Relaxed structures: amorphous SiO2/HfO2 with an oxide layer of 50% Sr and 50% Th

Each slab has the added oxide between SiO2 below and HfO2 above. Learned potentials melted, quenched and relaxed it. DFT then relaxed only its middle, for up to 12 steps.

A slab (Hf24O108Si24Sr4Th4), relaxed in r2SCAN:
164
Lattice="10.5 0 0 0 10.5 0 0 0 30" pbc="T T F"
O 7.549 8.555 5.469
O 10.416 8.448 5.606
O 9.002 6.321 5.651
O 5.518 10.246 5.814
O 6.22 2.295 6.001
Si 8.935 7.883 6.01
O 3.552 1.296 6.111
O 8.865 1.651 6.194
O 2.268 9.375 6.222
O 0.997 1.225 6.339
O 2.024 6.709 6.263
O 0.493 4.634 6.409
Si 5.123 1.172 6.491
O 8.237 4.099 6.46
Si 1.264 8.144 6.51
Si 6.49 9.203 6.548
Si 2.34 0.419 6.745
Si 7.66 2.62 6.713
Si 9.44 5.14 6.679
Si 1.809 5.321 7.129
Si 10.136 1.412 7.164
O 3.163 4.462 7.432
O 5.609 8.139 7.404
O 8.773 8.165 7.619
O 7.305 10.165 7.596
O 9.89 0.076 8.042
O 5.156 1.197 8.129
O 0.75 8.021 8.059
O 10.246 2.674 8.193
O 9.471 5.821 8.156
O 7.465 2.416 8.317
Si 8.641 9.618 8.321
O 2.434 0.303 8.355
O 1.423 5.681 8.682
O 5.323 3.706 8.829
Si 4.047 4.688 8.824
O 4.529 6.225 8.835
Si 0.167 6.698 8.855
Si 5.025 7.752 8.88
Si 6.013 2.256 9.026
O 3.753 8.69 9.296
Si 2.59 9.813 9.646
Si 10.112 2.924 9.876
O 8.797 9.352 9.916
O 1.086 9.375 10.121
O 9.171 4.141 10.157
O 3.414 4.318 10.228
O 6.041 7.834 10.178
O 1.158 3.092 10.347
O 10.176 7.197 10.291
O 6.269 2.171 10.586
Si 10.174 8.837 10.669
O 9.628 1.649 10.88
Sr 7.992 5.908 10.873
O 5.879 10.257 11.104
O 3.105 10.426 11.057
Si 2.214 3.918 11.233
Si 5.913 8.72 11.601
Si 6.188 1.163 11.819
O 1.685 5.293 11.842
O 9.979 8.798 12.227
O 2.844 2.865 12.328
Si 9.103 1.71 12.426
O 4.511 8.617 12.424
O 7.636 0.911 12.488
O 7.117 8.278 12.547
Si 3.188 9.624 12.494
O 5.229 1.824 12.923
O 8.706 3.214 12.86
O 9.199 5.818 12.9
O 2.064 8.633 12.996
Si 3.664 1.989 13.399
Th 0.949 6.694 13.388
O 3.253 0.381 13.551
O 9.794 0.885 13.623
Si 9.29 4.445 13.749
Th 8.672 9.391 13.954
O 0.373 4.245 14.089
O 2.5 5.97 14.838
O 9.867 7.763 14.803
O 3.486 2.575 14.879
O 8.463 4.544 15.119
Sr 4.574 7.103 15.583
Th 1.788 4.051 15.867
O 7.768 8.916 16.015
Sr 3.337 0.441 16.243
O 5.02 9.289 16.232
O 6.389 5.796 16.403
Th 8.544 6.601 16.37
Sr 8.742 2.567 16.505
O 0.843 2.185 16.596
O 0.197 5.524 16.689
O 7.091 0.964 17.309
Hf 6.486 9.556 17.538
O 4.333 6.803 18.085
O 7.251 3.791 18.2
O 7.115 7.362 18.208
O 2.034 0.139 18.262
O 4.813 0.444 18.335
O 4.696 3.764 18.299
O 1.904 3.929 18.315
O 9.72 7.453 18.335
O 10.005 0.4 18.412
Hf 5.92 5.577 18.421
O 1.754 7.419 18.376
O 9.895 3.703 18.491
Hf 0.801 2.079 18.652
Hf 5.942 2.17 18.682
Hf 0.65 5.688 18.727
Hf 0.753 9.105 18.858
O 7.449 9.39 19.462
Hf 3.318 3.917 19.837
Hf 3.376 7.317 19.836
Hf 8.35 7.451 19.837
Hf 3.464 0.236 19.9
Hf 8.505 3.879 19.899
Hf 8.704 0.4 19.977
O 2.295 2.042 20.03
O 7.465 2.012 20.001
O 7.366 5.627 19.988
O 2.154 5.614 20.125
O 4.684 5.561 20.325
O 9.827 5.723 20.274
O 4.606 9.011 20.322
O 2.103 9.105 20.265
O 4.773 2.057 20.366
O 10.017 2.094 20.398
O 9.865 9.082 20.384
O 3.517 0.343 22.018
O 8.767 0.342 22.01
O 3.512 3.847 22.02
O 8.764 3.85 22.01
O 3.513 7.343 22.02
O 8.764 7.342 22.01
O 0.794 0.339 22.209
O 6.041 0.341 22.211
O 0.792 3.838 22.212
O 6.039 3.842 22.215
O 0.792 7.338 22.214
O 6.041 7.341 22.216
Hf 4.929 2.091 22.504
Hf 10.182 2.087 22.494
Hf 4.927 5.592 22.505
Hf 10.178 5.589 22.497
Hf 4.93 9.092 22.503
Hf 10.181 9.087 22.495
Hf 2.264 0.337 23.601
Hf 7.518 0.34 23.596
Hf 2.262 3.837 23.604
Hf 7.516 3.841 23.598
Hf 2.264 7.337 23.604
Hf 7.517 7.339 23.599
O 1.117 2.086 24.025
O 3.56 2.091 23.975
O 6.372 2.09 24.025
O 8.811 2.093 23.964
O 1.116 5.586 24.027
O 3.557 5.592 23.978
O 6.37 5.591 24.028
O 8.81 5.594 23.971
O 1.117 9.089 24.026
O 3.559 9.09 23.975
O 6.371 9.092 24.026
O 8.812 9.09 23.966

A slab (Hf24O108Si24Sr4Th4), relaxed in r2SCAN:
164
Lattice="10.5 0 0 0 10.5 0 0 0 29" pbc="T T F"
O 5.884 4.93 5.033
O 6.747 2.186 5.119
O 7.482 9.965 5.186
O 4.007 6.961 5.318
O 6.456 7.503 5.331
O 4.28 2.982 5.482
O 2.08 8.963 5.526
O 2.395 1.121 5.601
Si 5.82 3.424 5.689
O 1.711 3.65 5.685
O 1.597 6.34 5.655
Si 5.43 6.338 5.761
Si 7.099 0.85 5.986
Si 2.645 7.499 6.007
O 8.898 7.745 6.044
Si 7.484 8.54 5.997
Si 2.865 2.581 6.122
O 9.919 5.189 6.105
Si 1.023 4.974 6.296
Si 1.762 10.338 6.356
O 0.201 0.15 6.686
O 5.765 0.5 6.885
Si 9.241 6.435 6.934
O 8.332 1.097 7.006
O 6.34 3.605 7.23
O 5.428 6.012 7.376
O 7.07 8.876 7.545
O 7.943 5.783 7.625
O 2.886 7.628 7.612
O 3.097 2.569 7.722
Si 9.657 0.679 7.816
O 2.472 10.2 7.8
O 1.308 4.886 7.898
Si 6.574 5.019 8.013
O 10.321 6.966 8.055
Si 6.027 9.979 8.136
Si 3.154 8.936 8.534
O 10.076 2.051 8.61
O 4.735 9.194 8.664
O 9.884 9.966 8.92
Si 0.639 5.81 9.055
Si 3.09 2.904 9.266
O 6.719 0.198 9.394
O 3.605 4.412 9.47
O 6.531 5.07 9.589
O 10.178 4.634 9.726
O 2.113 8.994 9.839
O 1.641 2.76 9.926
Si 0.045 3 9.855
O 4.181 1.963 10.024
O 1.85 6.239 10.049
Sr 8.025 7.417 10.102
Si 0.427 9.324 10.126
O 10.216 7.986 10.591
Si 3.101 5.387 10.676
O 4.518 6.124 11.036
Si 6.878 10.465 11.021
Si 5.919 5.237 11.131
O 0.443 0.02 11.247
O 9.907 2.477 11.227
O 8.337 0.453 11.444
O 6.635 8.953 11.429
Si 4.857 2.289 11.47
O 5.655 3.685 11.558
O 5.817 1.004 11.771
Si 9.805 0.995 11.926
O 2.587 4.57 11.942
O 7.048 6.018 11.9
O 3.703 2.254 12.592
Th 3.707 9.802 13.036
Si 2.869 3.58 13.245
O 9.722 1.056 13.51
O 2.108 0.321 13.785
Sr 7.525 7.44 13.806
O 1.472 3.231 13.894
O 3.952 4.314 14.18
O 3.655 8.098 14.199
O 5.478 9.978 14.358
Sr 7.394 1.005 14.572
O 9.621 7.067 15.15
Th 0.792 1.262 15.332
O 6.096 6.546 15.457
Sr 0.713 5.029 15.619
O 8.03 9.136 15.72
O 6.893 3.12 15.876
O 9.948 3.104 15.948
O 0.184 9.541 15.871
Th 5.145 4.653 16.021
Si 9.549 8.438 15.982
Th 4.848 8.532 16.072
O 2.459 2.774 16.364
O 3.081 9.991 16.397
O 8.811 0.992 16.58
O 3.659 6.392 16.779
Hf 8.43 2.975 17.206
O 5.881 10.428 17.489
O 9.276 8.072 17.645
O 9.375 5.01 17.728
Hf 7.856 10.1 17.686
O 1.113 1.142 18.024
O 6.746 4.874 17.971
O 6.659 7.976 18.008
O 1.405 8.178 18.146
Hf 2.559 2.84 18.244
O 1.608 4.829 18.152
Hf 2.488 10.048 18.191
O 4.302 3.856 18.291
Hf 8.042 6.438 18.292
O 7.486 1.493 18.527
Hf 2.704 6.627 18.5
O 3.89 8.585 18.63
O 3.694 1.15 18.872
O 9.491 2.952 19.195
Hf 5.71 1.109 19.326
O 9.296 10.027 19.331
Hf 0.047 4.737 19.486
Hf 10.401 1.225 19.647
Hf 5.548 4.688 19.604
Hf 5.502 8.053 19.642
Hf 10.483 8.279 19.558
O 4.245 6.31 19.726
O 9.36 6.524 19.791
O 1.359 2.947 20.059
O 6.761 6.404 20.073
O 1.337 6.474 20.113
O 1.281 9.948 20.094
O 6.406 9.87 20.085
O 6.259 2.927 20.158
O 0.129 1.193 21.733
O 5.38 1.19 21.735
O 0.125 4.68 21.743
O 5.376 4.68 21.737
O 0.127 8.179 21.732
O 5.378 8.18 21.73
O 2.653 1.183 21.924
O 7.903 1.187 21.931
O 2.65 4.679 21.937
O 7.901 4.683 21.94
O 2.649 8.177 21.921
O 7.901 8.185 21.928
Hf 1.533 2.93 22.223
Hf 6.785 2.934 22.225
Hf 1.533 6.427 22.222
Hf 6.785 6.433 22.219
Hf 1.538 9.931 22.21
Hf 6.788 9.935 22.218
Hf 4.119 1.18 23.314
Hf 9.373 1.184 23.318
Hf 4.121 4.678 23.32
Hf 9.369 4.682 23.326
Hf 4.118 8.178 23.309
Hf 9.369 8.183 23.315
O 0.161 2.93 23.697
O 2.97 2.926 23.749
O 5.409 2.932 23.694
O 0.16 6.435 23.694
O 2.971 6.433 23.746
O 5.409 6.432 23.686
O 8.22 6.438 23.748
O 0.161 9.935 23.677
O 2.97 9.928 23.735
O 5.409 9.931 23.682
O 8.222 9.934 23.746
O 8.222 2.933 23.753

A slab (Hf24O108Si24Sr4Th4), relaxed in r2SCAN:
164
Lattice="10.5 0 0 0 10.5 0 0 0 30" pbc="T T F"
O 0.84 8.941 5.457
O 9.098 7.178 5.699
O 3.725 9.862 5.72
O 5.346 7.885 5.776
O 6.382 10.398 5.911
O 1.665 0.791 6.024
O 8.989 4.465 5.961
O 8.192 1.866 6.116
O 2.261 3.598 6.188
O 4.191 5.452 6.152
O 6.791 5.821 6.177
Si 9.937 8.491 6.236
Si 2.143 9.735 6.161
Si 5.168 9.394 6.344
O 8.937 9.77 6.325
Si 8.383 5.905 6.446
Si 7.77 0.373 6.624
Si 5.375 6.476 6.574
Si 1.586 2.216 6.786
Si 9.028 3.075 6.813
O 0.037 2.566 6.992
Si 2.922 4.879 6.98
O 1.899 6.135 7.219
O 2.336 8.826 7.522
O 10.449 7.977 7.69
Si 1.474 7.513 7.999
O 5.347 9.317 7.972
O 8.534 5.994 8.071
O 7.542 0.557 8.22
O 2.355 1.893 8.172
O 5.153 6.781 8.171
O 8.458 3.424 8.311
O 3.437 4.273 8.411
Si 5.214 8.133 9.087
Si 2.932 2.97 9.226
Si 8.52 4.809 9.181
O 1.568 7.246 9.597
O 4.514 2.618 9.658
Si 7.372 0.862 9.806
O 6.979 4.731 9.818
O 6.486 7.814 10.09
O 4.038 8.638 10.067
O 6.915 2.307 10.292
Si 5.793 3.491 10.286
O 9.625 4.911 10.321
O 6.261 10.329 10.445
O 2.014 3.168 10.505
O 8.733 0.493 10.637
Si 1.499 7.306 11.216
Si 6.557 8.973 11.238
O 5.209 4.316 11.501
Si 3.839 8.655 11.689
O 1.317 0.942 11.774
O 0.953 5.91 11.813
O 0.846 8.664 11.769
Si 10.215 4.837 11.86
O 3.037 7.238 11.86
Si 1.658 2.489 11.979
O 7.955 8.9 12.024
Sr 6.978 5.814 12.153
Si 8.601 10.453 12.177
O 0.305 3.391 12.302
O 5.372 8.565 12.313
O 3.027 9.794 12.388
Si 1.318 10.037 12.659
O 7.388 0.705 12.945
O 9.136 5.218 12.947
Sr 3.504 5.079 13.021
O 9.968 10.406 12.97
O 2.797 2.773 13.054
O 6.561 3.082 13.919
O 5.618 5.58 14.076
Si 7.132 1.605 14.336
O 1.394 10.018 14.299
O 8.672 1.795 14.841
Si 6.256 4.375 14.963
Sr 6.327 8.93 15.045
Hf 10.135 0.329 15.127
O 0.774 2.14 15.139
Th 9.762 3.953 15.236
O 2.222 4.694 15.195
O 6.21 0.787 15.33
Th 2.965 2.553 15.516
O 8.845 9.295 15.459
O 7.684 4.777 15.567
O 1.737 7.762 15.852
O 5.165 3.77 16.017
O 3.416 0.571 16.068
O 0.029 5.709 16.57
Hf 2.175 6.067 16.634
Hf 2.39 9.48 16.566
O 7.03 7.517 16.799
O 4.319 8.737 16.842
O 0.435 10.421 16.895
Th 9.188 7.702 17.143
O 9.588 3.175 17.181
O 4.101 5.982 17.312
Sr 5.262 0.724 17.791
O 3.495 2.821 17.863
Hf 5.06 4.201 18.132
Hf 5.413 7.573 18.111
O 6.401 2.734 18.544
O 1.965 9.421 18.516
O 1.717 5.89 18.582
O 6.409 9.299 18.707
Th 10.465 4.323 18.807
O 6.217 5.773 18.774
O 1.122 2.17 18.869
O 9.025 6.243 18.883
Hf 0.21 0.317 18.977
O 9.384 9.091 18.958
O 8.936 0.999 19.64
O 4.042 7.672 19.764
O 3.742 0.711 19.897
Hf 2.787 2.511 19.945
O 3.925 4.298 19.857
Hf 7.732 9.533 20.142
Hf 7.529 2.421 20.198
O 8.877 3.977 20.238
Hf 7.617 5.731 20.238
Hf 2.783 6.032 20.28
Hf 2.871 9.372 20.301
O 1.248 0.263 20.692
O 6.625 0.644 20.74
O 1.502 4.201 20.678
O 7.023 7.648 20.695
O 6.484 4.117 20.812
O 1.631 7.654 20.776
O 2.619 2.367 22.364
O 7.868 2.378 22.356
O 2.621 5.873 22.363
O 7.871 5.864 22.356
O 2.617 9.369 22.364
O 7.865 9.366 22.355
O 5.344 5.87 22.549
O 0.093 2.372 22.55
O 5.341 2.371 22.551
O 0.096 5.872 22.555
O 0.091 9.371 22.55
O 5.34 9.371 22.552
Hf 1.211 0.621 22.846
Hf 6.457 0.621 22.839
Hf 1.213 4.121 22.847
Hf 6.464 4.121 22.841
Hf 1.212 7.622 22.848
Hf 6.46 7.621 22.838
Hf 3.879 2.369 23.946
Hf 9.126 2.37 23.94
Hf 3.881 5.869 23.944
Hf 9.126 5.868 23.942
Hf 3.875 9.369 23.947
Hf 9.124 9.369 23.939
O 2.584 0.619 24.318
O 7.834 0.622 24.304
O 2.59 4.122 24.316
O 7.837 4.123 24.317
O 2.587 7.622 24.32
O 7.835 7.618 24.308
O 5.027 0.621 24.371
O 10.274 0.62 24.368
O 5.031 4.12 24.369
O 10.278 4.119 24.37
O 5.03 7.619 24.368
O 10.276 7.622 24.372

A slab (Hf24O108Si24Sr4Th4), relaxed in r2SCAN:
164
Lattice="10.5 0 0 0 10.5 0 0 0 30" pbc="T T F"
O 9.739 0.756 5.497
O 1.187 9.284 5.627
O 9.006 8.667 5.825
O 8.738 3.546 5.924
O 8.251 6.157 5.909
Si 10.173 9.781 6.084
O 3.973 8.956 6.226
O 6.047 0.08 6.342
O 2.245 6.961 6.284
Si 9.345 2.083 6.408
O 5.645 2.652 6.434
O 3.972 4.904 6.433
O 6.487 8.022 6.495
Si 2.411 8.58 6.499
Si 8.047 7.609 6.622
Si 8.325 4.835 6.846
Si 5.438 9.182 6.902
O 3.032 2.526 6.952
Si 6.451 1.424 7.146
O 0.265 2.458 7.074
Si 4.377 3.445 7.065
Si 2.793 5.747 7.212
O 8.058 1.578 7.268
Si 1.647 2.975 7.706
O 1.712 4.614 7.684
O 6.914 4.845 7.693
O 10.213 9.863 7.705
O 9.506 5.06 7.958
O 2.159 9.079 8.035
O 8.411 7.379 8.231
O 3.34 6.514 8.525
O 5.422 9.258 8.545
O 4.755 3.789 8.626
O 0.404 7.352 8.628
Si 0.667 8.96 8.648
O 5.941 1.275 8.679
Si 9.608 6.411 8.857
O 1.731 2.239 9.136
Si 6.05 4.673 9.074
O 5.702 6.238 9.482
Si 5.948 10.415 9.595
Si 4.301 6.942 9.694
O 0.511 9.546 10.088
O 7.38 10.009 10.196
O 6.7 4.095 10.428
O 9.329 6.126 10.396
Si 1.508 2.71 10.752
O 4.859 10.41 10.794
O 0.675 4.066 11.014
O 3.651 7.382 11
O 0.432 1.51 11.244
Si 0.38 10.404 11.429
O 2.782 2.821 11.725
O 8.095 8.068 11.709
Si 8.828 6.679 11.829
Si 7.879 9.79 11.783
Si 6.472 4.559 12.002
Sr 2.535 5.388 12.087
O 9.487 10.024 12.085
O 7.618 0.998 12.22
O 1.711 9.984 12.213
O 5.11 5.277 12.358
O 7.773 5.531 12.396
Si 5.061 10.138 12.378
O 6.471 9.402 12.707
Sr 9.527 3.056 12.768
O 10.097 6.681 12.847
O 6.767 3.262 12.932
O 5.082 1.101 13.116
O 4.04 9.085 13.057
Si 6.638 1.669 13.319
Si 2.426 9.218 13.415
O 1.924 7.65 13.544
Sr 5.829 7.094 13.946
Si 0.348 7.416 14.127
Sr 2.861 2.21 14.26
O 10.406 8.915 14.44
O 0.472 2.566 14.517
O 2.475 10.251 14.63
O 7.077 1.476 14.816
O 0.41 6.329 15.318
O 4.108 6.65 15.669
O 6.99 6.71 16.1
O 8.892 3.752 16.153
O 4.357 1.592 16.34
O 2.232 3.761 16.305
O 5.321 4.242 16.329
Hf 0.217 2.762 16.437
Hf 0.065 9.672 16.362
Th 3.766 9.863 16.543
O 1.838 8.623 16.613
Th 6.972 2.735 16.717
O 9.299 8.287 16.782
O 9.419 0.956 16.851
Th 2.142 6.348 16.928
O 1.489 0.904 16.957
Hf 5.471 6.124 17.161
Th 9.004 6.201 17.444
Hf 3.771 3.106 17.598
O 4.318 8.065 17.82
O 0.169 4.262 17.993
O 3.764 5.2 18.241
O 7.095 5.078 18.305
O 0.533 6.891 18.439
O 0.151 9.729 18.549
O 7.314 9.723 18.493
O 5.519 2.89 18.612
O 3.542 10.466 18.618
Hf 8.844 0.442 18.828
O 7.909 2.201 18.857
Hf 1.666 0.738 19.008
O 2.375 2.608 19.004
O 10.464 1.71 19.604
O 8.798 7.341 19.57
Hf 0.363 3.66 19.897
Hf 7.042 3.744 19.889
O 5.375 7.24 19.916
O 2.531 7.333 19.931
Hf 0.209 8.227 19.932
Hf 3.911 8.853 19.85
Hf 7.137 8.491 20.048
Hf 3.74 5.754 20.188
O 9.004 4.367 20.419
O 1.976 4.752 20.544
O 8.973 9.732 20.532
O 1.912 9.773 20.479
O 5.426 4.672 20.605
O 5.552 9.768 20.569
O 0.22 3.268 22.164
O 3.744 3.269 22.166
O 7.232 3.267 22.17
O 0.234 8.519 22.162
O 3.754 8.521 22.159
O 7.244 8.518 22.165
O 0.235 0.547 22.355
O 3.74 0.548 22.353
O 7.238 0.548 22.362
O 0.237 5.794 22.362
O 3.742 5.796 22.363
O 7.238 5.797 22.368
Hf 1.987 4.688 22.647
Hf 1.989 9.938 22.639
Hf 5.491 9.934 22.643
Hf 8.986 9.933 22.646
Hf 5.49 4.683 22.655
Hf 8.984 4.682 22.653
Hf 0.232 2.02 23.747
Hf 3.736 2.019 23.748
Hf 0.24 7.272 23.748
Hf 3.745 7.274 23.747
Hf 7.234 2.02 23.755
Hf 7.243 7.274 23.754
O 1.979 3.318 24.114
O 5.484 3.316 24.132
O 8.978 3.317 24.131
O 1.995 8.572 24.111
O 5.495 8.57 24.123
O 8.991 8.569 24.125
O 1.985 0.879 24.165
O 5.482 0.873 24.171
O 8.987 0.874 24.173
O 1.991 6.132 24.171
O 5.49 6.128 24.179
O 8.993 6.126 24.177

A slab (Hf24O108Si24Sr4Th4), relaxed in r2SCAN:
164
Lattice="10.5 0 0 0 10.5 0 0 0 29" pbc="T T F"
O 8.508 2.124 5.127
O 8 7.351 5.138
O 0.157 7.94 5.094
O 2.84 7.321 5.177
O 0.565 1.267 5.281
O 5.411 6.386 5.342
O 2.162 9.77 5.291
O 5.884 2.443 5.366
O 3.276 1.653 5.497
O 7.429 4.682 5.495
O 9.048 9.944 5.492
Si 1.643 8.293 5.674
Si 9.2 8.319 5.744
Si 9.534 1 5.76
Si 7.337 3.072 5.8
Si 6.974 6.236 5.813
Si 1.981 0.748 5.906
Si 3.934 6.487 6.036
Si 4.66 1.943 6.316
O 3.195 5.057 6.261
O 4.979 0.571 7.132
O 9.196 7.953 7.346
O 1.437 8.235 7.271
O 9.583 1.3 7.363
O 7.467 2.858 7.408
O 4.41 3.12 7.405
O 7.012 6.582 7.415
Si 3.121 4.091 7.549
O 4.149 7.168 7.478
O 1.915 0.639 7.552
O 1.792 3.168 7.681
O 7.395 0.229 7.978
Si 8.22 1.629 8.166
Si 5.835 0.018 8.385
Si 8.152 7.243 8.375
Si 1.863 1.843 8.643
O 5.741 8.904 8.587
Si 4.4 8.039 8.798
Si 1.682 8.224 8.856
O 3.485 4.758 8.953
O 3.118 9.002 9.062
O 1.979 6.709 9.352
O 0.553 1.929 9.606
O 3.103 1.778 9.67
O 8.453 2.034 9.685
O 0.379 8.668 9.717
O 5.482 0.745 9.753
O 8.13 7.203 9.888
Si 3.234 5.915 10.023
O 4.53 6.972 10.015
Si 9.81 2.586 10.378
O 9.771 4.216 10.367
Si 4.308 1.381 10.763
O 0.101 6.502 11.34
Si 0.373 8.095 11.28
O 3.041 5.381 11.486
O 4.943 2.549 11.63
O 3.795 0.139 11.691
Si 9.889 5.129 11.739
O 1.839 8.451 11.773
O 9.65 2.147 11.925
Sr 7.101 7.595 12.081
O 9.69 8.755 12.182
O 8.508 5.281 12.567
O 0.501 4.248 12.659
Hf 3.343 9.117 12.853
Sr 6.812 3.268 13.003
O 5.036 8.252 13.1
Si 10.463 2.759 13.231
O 1.119 1.646 13.485
Th 2.985 5.106 13.646
Si 9.481 8.702 13.851
O 2.542 7.205 14.016
O 7.913 8.867 14.031
O 5.078 4.76 14.222
O 9.39 3.041 14.355
O 10.068 7.329 14.48
O 10.461 9.879 14.48
O 2.517 10.076 14.503
Si 1.151 0.509 14.648
O 1.495 3.953 15.106
Th 9.219 5.128 15.449
O 7.122 3.332 15.516
Sr 5.987 8.261 15.481
O 3.768 2.683 15.715
Th 1.663 8.017 15.899
O 1.06 1.147 16.092
Hf 5.441 4 16.122
O 7.453 6.223 16.107
Si 2.508 3.598 16.296
O 3.756 7.65 16.393
O 0.562 6.085 16.499
O 3.336 4.989 16.597
O 5.509 10.389 16.58
Sr 7.538 1.151 17.177
Th 3.882 0.852 17.42
O 2.055 2.863 17.694
O 1.989 9.894 17.68
O 9.438 10.202 17.706
O 5.506 2.564 17.753
O 5.69 5.136 17.818
O 9.451 2.406 17.877
O 9.082 5.014 17.868
O 5.802 7.671 18.014
Hf 0.361 0.957 18.096
Hf 4.031 6.508 18.074
O 9.111 7.586 18.097
O 2.025 7.258 18.218
Hf 7.423 6.323 18.266
Hf 0.174 6.316 18.466
O 4.02 10.03 19.31
O 7.317 10.079 19.293
O 3.726 4.864 19.383
Hf 9.105 3.544 19.455
Hf 5.668 3.619 19.489
Hf 2.155 8.908 19.511
Hf 9.116 9.104 19.456
Hf 2.229 3.579 19.632
O 0.513 4.749 19.602
Hf 5.741 8.954 19.586
O 7.366 4.852 19.668
O 0.469 10.113 19.724
O 0.499 2.232 19.933
O 7.381 2.391 19.921
O 3.941 7.556 19.929
O 3.886 2.33 19.953
O 0.367 7.624 20.029
O 7.416 7.578 20.01
O 2.167 3.472 21.635
O 5.664 3.479 21.632
O 9.165 3.473 21.63
O 2.167 8.72 21.634
O 5.665 8.728 21.63
O 9.162 8.723 21.631
O 2.164 0.943 21.826
O 9.165 0.946 21.826
O 5.664 0.951 21.824
O 2.164 6.193 21.828
O 5.664 6.201 21.831
O 9.165 6.196 21.821
Hf 0.416 2.06 22.116
Hf 3.914 2.063 22.116
Hf 7.415 2.064 22.113
Hf 0.415 7.309 22.113
Hf 3.913 7.312 22.118
Hf 7.415 7.314 22.114
Hf 2.164 4.723 23.219
Hf 5.664 4.727 23.219
Hf 9.164 4.726 23.213
Hf 2.164 9.974 23.218
Hf 5.664 9.977 23.214
Hf 9.163 9.975 23.216
O 0.414 0.621 23.645
O 3.914 0.623 23.642
O 7.413 0.625 23.639
O 0.414 3.43 23.587
O 3.916 3.431 23.59
O 7.415 3.432 23.587
O 0.412 5.872 23.642
O 3.912 5.873 23.646
O 7.417 5.874 23.641
O 0.413 8.68 23.584
O 3.916 8.681 23.591
O 7.415 8.682 23.589

A slab (Hf24O108Si24Sr4Th4), relaxed in r2SCAN:
164
Lattice="10.5 0 0 0 10.5 0 0 0 30" pbc="T T F"
O 2.934 7.616 5.394
O 2.021 5.082 5.548
O 2.283 10.496 5.762
O 10.009 3.853 5.913
O 4.697 5.555 5.952
Si 3.159 6.142 6.078
O 1.854 2.555 6.168
O 7.084 4.106 6.169
Si 1.091 3.98 6.346
Si 2.674 8.983 6.276
O 6.705 0.15 6.527
Si 2.622 1.268 6.746
O 4.266 1.364 6.734
O 9.384 10.019 6.723
Si 8.585 3.684 6.759
Si 6.032 5.204 6.842
O 4.204 9.258 6.853
Si 5.177 0.056 7.133
O 8.49 2.088 7.103
O 6.965 6.523 7.096
O 1.292 8.655 7.108
Si 8.154 0.487 7.254
O 9.471 7.399 7.326
Si 10.236 8.835 7.519
O 2.877 6.383 7.665
O 1.141 4.42 7.912
O 8.774 4.814 7.94
Si 8.352 6.4 7.958
O 2.164 1.002 8.306
O 5.543 4.683 8.316
Si 2.068 5.465 8.729
O 5.476 10.496 8.696
O 8.065 0.122 8.832
O 10.206 9.215 9.099
O 4.067 2.62 9.275
Si 4.632 4.131 9.536
O 8.168 6.818 9.466
Si 2.806 1.662 9.652
O 3.227 4.909 9.691
O 1.15 6.354 9.712
Si 9.072 10.02 9.93
Si 5.066 0.013 10.29
O 3.445 0.39 10.464
O 1.633 2.374 10.489
O 9.653 0.702 10.85
O 5.882 1.26 10.91
O 5.464 4.335 10.903
Si 8.517 7.343 10.926
O 8.403 8.96 10.94
O 5.271 9.224 11.249
Si 0.9 6.194 11.314
O 9.938 6.854 11.521
O 1.03 4.649 11.725
O 7.339 6.75 11.797
Si 1.205 3.054 11.941
Si 9.254 1.362 12.297
O 10.162 2.696 12.348
O 1.937 6.984 12.273
O 7.805 2.101 12.41
Si 6.279 1.517 12.464
Si 5.166 4.342 12.507
Sr 1.829 10.351 12.715
O 3.688 4.934 12.778
O 4.399 7.475 12.862
Si 5.224 9.003 12.937
O 2.116 2.389 13.044
O 5.409 2.805 13.001
O 6.324 0.073 13.187
Si 3.202 6.475 13.243
O 6.162 5.278 13.426
Si 7.101 6.671 13.379
O 9.5 0.304 13.457
O 4.007 9.796 13.69
O 6.495 8.162 13.8
O 8.365 6.279 14.253
Th 8.465 3.945 14.72
O 2.771 6.284 14.771
O 1.731 9.957 14.966
Th 7.934 10.271 15.244
O 7.389 1.99 15.291
Sr 2.311 3.488 15.255
O 10.418 4.281 15.384
O 4.068 1.857 15.456
Hf 3.669 10.454 15.667
O 5.776 10.255 15.901
O 6.904 4.536 16.127
Sr 0.554 6.538 16.088
Sr 5.224 6.41 16.249
O 9.461 8.759 16.202
O 9.661 1.015 16.497
Hf 0.633 10.012 16.642
Th 5.742 2.659 16.843
O 4.033 4.318 16.961
O 4.018 8.741 17.017
O 2.282 0.618 17.165
O 6.825 7.975 17.257
O 1.351 8.321 17.43
Hf 5.747 9.546 17.855
O 7.557 10.464 17.953
O 4.809 0.878 18.07
O 7.604 2.863 18.264
Hf 8.982 1.336 18.393
O 9.81 6.035 18.458
O 1.991 6.103 18.529
Th 8.698 8.042 18.49
O 10.174 10.129 18.609
O 10.066 3.05 18.722
Hf 2.941 8.016 18.66
O 2.303 2.892 18.783
O 4.561 6.456 18.769
Hf 3.551 4.654 18.866
Hf 3.068 1.019 19.041
Hf 8.508 4.495 19.166
O 7.324 6.146 19.221
O 5.003 3.394 19.472
O 2.215 9.744 19.46
O 4.899 8.907 19.662
Hf 0.851 3.08 20.238
Hf 0.823 6.3 20.23
O 10.369 8.043 20.226
Hf 5.844 6.975 20.332
O 7.23 8.64 20.478
Hf 0.353 10.003 20.517
O 9.383 1.064 20.607
O 2.207 4.613 20.573
O 1.61 1.25 20.674
O 9.994 4.695 20.739
O 2.673 7.513 20.676
O 4.257 0.928 20.778
O 7.511 3.914 20.839
Hf 5.638 3.208 21.37
O 4.808 5.234 21.465
Hf 5.633 9.976 21.489
O 6.607 1.404 21.729
O 7.173 6.401 21.938
O 5.146 7.87 22.16
O 1.618 9.678 22.159
O 1.254 3.034 22.284
O 1.472 6.294 22.298
O 9.629 9.653 22.282
Hf 2.83 1.042 22.421
Hf 8.469 4.722 22.538
O 9.515 6.512 22.536
Hf 8.436 0.899 22.573
O 3.878 2.86 22.573
Hf 2.772 4.655 22.598
Hf 3.061 8.079 22.607
O 9.124 2.818 22.777
O 4.057 10.002 22.845
Hf 8.132 8.021 22.944
O 7.128 9.815 22.941
O 6.56 4.234 23.318
Hf 5.686 6.098 23.397
O 3.691 6.245 23.659
Hf 0.437 9.751 23.871
Hf 0.261 2.866 23.978
Hf 0.375 6.404 23.997
O 1.649 1.083 24.083
O 1.73 8.13 24.237
O 9.645 0.901 24.265
O 1.641 4.509 24.306
O 9.665 4.692 24.318
O 6.962 7.225 24.349
O 9.703 8.162 24.422
